Relaxed structures: Pm-3m TiIr3(110) on Pnma Sb2S3(100)

2 cells of TiIr3(110) on 1 of Sb2S3(100), with [001] along [010]; the film is strained by +3.3% and −0.1% in the plane and −0.4% along its normal. The learned potential PET-MAD placed the film on the substrate, for up to three pairs of terminations. DFT then relaxed up to 6 Å on each side of the interface, with the rest of the substrate held and the rest of the film rigid, and the same atoms of each slab alone.

The interface (30 Ir, 24 S, 16 Sb and 10 Ti atoms), relaxed in r2SCAN+rVV10:
80
Lattice="3.8389 0 0 0 11.2201 0 0 0 50.4" pbc="T T F"
S 0.951 2.081 7.687
Sb 2.872 0.428 8.376
S 2.871 4.945 8.427
S 0.956 9.772 9.503
Sb 0.952 3.829 9.615
Sb 2.875 7.598 10.364
S 2.874 1.307 10.647
S 0.954 6.249 11.398
Sb 0.949 10.801 11.739
S 2.873 9.023 12.415
S 0.96 3.47 13.417
Sb 2.879 5.224 14.069
S 2.879 0.681 14.341
S 0.96 6.979 15.19
Sb 0.96 1.948 15.435
Sb 2.879 9.272 16.09
S 2.879 4.241 16.335
S 0.96 10.539 17.184
Sb 0.96 5.997 17.455
S 2.879 7.751 18.108
S 0.96 2.14 19.139
Sb 2.879 0.387 19.791
S 2.879 4.929 20.063
S 0.96 9.851 20.911
Sb 0.96 3.662 21.156
Sb 2.879 7.558 21.812
S 2.879 1.369 22.057
S 0.96 6.291 22.905
Sb 0.96 10.834 23.177
S 2.879 9.08 23.829
S 1.075 3.571 24.735
Sb 3.139 5.41 25.58
S 2.957 0.572 25.806
Sb 1.039 2.016 26.606
S 1.1 6.982 26.695
S 2.984 4.119 27.746
S 3.031 8.674 28.838
Sb 1.129 6.054 28.997
Sb 1.131 11.001 29.166
S 1.118 2.532 29.772
Ir 3.043 6.962 30.523
Ir 3.045 1.276 30.626
Ti 3.057 4.15 30.711
Ti 3.049 9.645 30.931
Ir 1.129 5.495 31.936
Ir 1.129 2.74 32.032
Ir 1.128 11.046 31.969
Ir 1.127 8.252 32.051
Ir 3.049 4.102 33.322
Ti 3.049 1.276 33.411
Ti 3.05 6.905 33.421
Ir 3.048 9.705 33.436
Ir 1.129 2.691 34.725
Ir 1.129 5.503 34.706
Ir 1.129 8.286 34.738
Ir 1.129 11.132 34.714
Ir 3.048 1.291 36.078
Ti 3.049 4.095 36.079
Ir 3.048 6.901 36.078
Ti 3.049 9.705 36.079
Ir 1.129 2.692 37.433
Ir 1.129 5.5 37.43
Ir 1.129 8.302 37.433
Ir 1.129 11.11 37.43
Ti 3.049 1.296 38.798
Ir 3.05 4.096 38.769
Ti 3.049 6.906 38.798
Ir 3.05 9.706 38.769
Ir 1.128 2.703 40.125
Ir 1.131 5.491 40.126
Ir 1.128 8.313 40.125
Ir 1.131 11.101 40.126
Ir 3.051 1.295 41.51
Ti 3.053 4.106 41.494
Ir 3.051 6.905 41.51
Ti 3.053 9.716 41.494
Ir 1.133 2.757 42.713
Ir 1.13 5.446 42.714
Ir 1.133 8.367 42.713
Ir 1.13 11.056 42.714

The strained slab of Pm-3m TiIr3(110) alone (30 Ir and 10 Ti atoms), relaxed in r2SCAN+rVV10:
40
Lattice="3.8389 0 0 0 11.2201 0 0 0 25.6" pbc="T T F"
Ir 3.053 1.28 6.875
Ti 3.053 4.087 6.906
Ir 3.053 6.89 6.875
Ti 3.053 9.697 6.906
Ir 1.133 2.677 8.004
Ir 1.133 5.492 8.003
Ir 1.133 8.287 8.004
Ir 1.133 11.102 8.003
Ti 3.053 1.281 9.443
Ir 3.053 4.084 9.393
Ti 3.053 6.891 9.443
Ir 3.053 9.694 9.393
Ir 1.133 2.673 10.746
Ir 1.133 5.497 10.746
Ir 1.133 8.283 10.746
Ir 1.133 11.107 10.746
Ir 3.053 1.28 12.104
Ti 3.053 4.084 12.105
Ir 3.053 6.89 12.104
Ti 3.053 9.694 12.105
Ir 1.133 2.681 13.459
Ir 1.133 5.489 13.456
Ir 1.133 8.291 13.459
Ir 1.133 11.099 13.456
Ti 3.053 1.285 14.824
Ir 3.055 4.085 14.795
Ti 3.053 6.895 14.824
Ir 3.055 9.695 14.795
Ir 1.132 2.692 16.151
Ir 1.135 5.48 16.152
Ir 1.132 8.302 16.151
Ir 1.135 11.09 16.152
Ir 3.055 1.284 17.536
Ti 3.057 4.095 17.52
Ir 3.055 6.894 17.536
Ti 3.057 9.705 17.52
Ir 1.137 2.746 18.739
Ir 1.135 5.435 18.74
Ir 1.137 8.357 18.739
Ir 1.135 11.045 18.74

The interface (30 Ir, 24 S, 16 Sb and 10 Ti atoms), relaxed in r2SCAN+rVV10:
80
Lattice="3.8389 0 0 0 11.2201 0 0 0 50.4" pbc="T T F"
S 0.951 2.081 7.614
Sb 2.872 0.428 8.303
S 2.871 4.945 8.354
S 0.956 9.772 9.43
Sb 0.952 3.829 9.542
Sb 2.875 7.598 10.291
S 2.874 1.307 10.574
S 0.954 6.249 11.325
Sb 0.949 10.801 11.666
S 2.873 9.023 12.342
S 0.96 3.47 13.344
Sb 2.879 5.224 13.996
S 2.879 0.681 14.268
S 0.96 6.979 15.117
Sb 0.96 1.948 15.361
Sb 2.879 9.272 16.017
S 2.879 4.241 16.262
S 0.96 10.539 17.111
Sb 0.96 5.997 17.382
S 2.879 7.751 18.035
S 0.96 2.14 19.066
Sb 2.879 0.387 19.718
S 2.879 4.929 19.99
S 0.96 9.851 20.838
Sb 0.96 3.662 21.083
Sb 2.879 7.558 21.739
S 2.879 1.369 21.984
S 0.96 6.291 22.832
Sb 0.96 10.834 23.104
S 2.879 9.08 23.756
S 0.936 3.606 24.688
Sb 3.078 5.411 25.566
S 2.752 0.627 25.672
Sb 0.925 2.053 26.567
S 1.025 6.943 26.795
S 2.803 4.041 27.675
Sb 3.792 10.511 28.563
Sb 1.776 6.008 29.001
S 1.857 8.668 29.511
S 1.584 1.963 29.805
Ir 3.744 0.645 30.799
Ir 3.751 6.095 30.789
Ir 3.765 9.009 30.794
Ir 3.821 3.411 30.862
Ti 1.849 2.03 32.213
Ir 1.839 4.802 32.162
Ti 1.826 7.627 32.182
Ir 1.821 10.445 32.155
Ir 3.755 0.607 33.494
Ir 3.757 3.42 33.497
Ir 3.741 6.25 33.472
Ir 3.736 9.025 33.465
Ti 1.833 4.83 34.837
Ir 1.827 7.623 34.834
Ti 1.829 10.422 34.818
Ir 1.835 2.014 34.873
Ir 3.75 0.621 36.182
Ir 3.75 3.423 36.185
Ir 3.75 6.231 36.182
Ir 3.75 9.033 36.185
Ti 1.831 2.021 37.537
Ir 1.831 4.827 37.536
Ti 1.831 7.631 37.537
Ir 1.831 10.437 37.536
Ir 3.751 0.62 38.894
Ir 3.751 3.424 38.893
Ir 3.751 6.23 38.894
Ir 3.751 9.034 38.893
Ir 1.831 2.021 40.238
Ti 1.829 4.829 40.213
Ir 1.831 7.631 40.238
Ti 1.829 10.439 40.213
Ir 3.751 0.624 41.648
Ir 3.752 3.415 41.65
Ir 3.751 6.234 41.648
Ir 3.752 9.025 41.65
Ti 1.834 2.023 42.733
Ti 1.834 7.633 42.733
Ir 1.834 4.822 42.78
Ir 1.834 10.432 42.78

The strained slab of Pm-3m TiIr3(110) alone (30 Ir and 10 Ti atoms), relaxed in r2SCAN+rVV10:
40
Lattice="3.8389 0 0 0 11.2201 0 0 0 25.6" pbc="T T F"
Ir 3.744 0.675 6.862
Ir 3.744 3.328 6.862
Ir 3.744 6.286 6.862
Ir 3.744 8.939 6.862
Ti 1.825 2.003 8.12
Ir 1.825 4.807 8.095
Ti 1.825 7.613 8.12
Ir 1.825 10.417 8.095
Ir 3.744 0.586 9.448
Ir 3.744 3.418 9.449
Ir 3.744 6.196 9.448
Ir 3.744 9.028 9.449
Ir 1.825 2.002 10.813
Ti 1.825 4.807 10.821
Ir 1.825 7.612 10.813
Ti 1.825 10.417 10.821
Ir 3.744 0.601 12.142
Ir 3.744 3.403 12.145
Ir 3.744 6.211 12.142
Ir 3.744 9.013 12.145
Ti 1.825 2.001 13.497
Ir 1.825 4.807 13.496
Ti 1.825 7.611 13.497
Ir 1.825 10.417 13.496
Ir 3.745 0.6 14.854
Ir 3.745 3.404 14.853
Ir 3.745 6.21 14.854
Ir 3.745 9.014 14.853
Ir 1.825 2.001 16.198
Ti 1.823 4.809 16.173
Ir 1.825 7.611 16.198
Ti 1.823 10.419 16.173
Ir 3.745 0.604 17.608
Ir 3.746 3.395 17.61
Ir 3.745 6.214 17.608
Ir 3.746 9.005 17.61
Ti 1.828 2.003 18.693
Ir 1.828 4.802 18.74
Ti 1.828 7.613 18.693
Ir 1.828 10.412 18.74
